Relaxed crystal structures

LiBe3AlO5 (P3m1), relaxed in r2SCAN:
{"group": "P3m1", "cell": {"a": 2.736, "c": 11.295}, "sites": [["Al", "1a", 0, 0, 0], ["O", "1b", "1/3", "2/3", 0.088], ["Be", "1b", "1/3", "2/3", 0.2328], ["O", "1a", 0, 0, 0.2797], ["Be", "1a", 0, 0, 0.4257], ["O", "1c", "2/3", "1/3", 0.4721], ["Be", "1c", "2/3", "1/3", 0.6172], ["O", "1a", 0, 0, 0.6676], ["Li", "1b", "1/3", "2/3", 0.7905], ["O", "1c", "2/3", "1/3", 0.9084]]}

NaLiAl2O4 (R-3m), relaxed in r2SCAN:
{"group": "R-3m", "cell": {"a": 2.831, "c": 30.026}, "sites": [["Li", "3a", 0, 0, 0], ["Na", "3b", 0, 0, 0.5], ["Al", "6c", 0, 0, 0.2549], ["O", "6c", 0, 0, 0.3781], ["O", "6c", 0, 0, 0.1119]]}
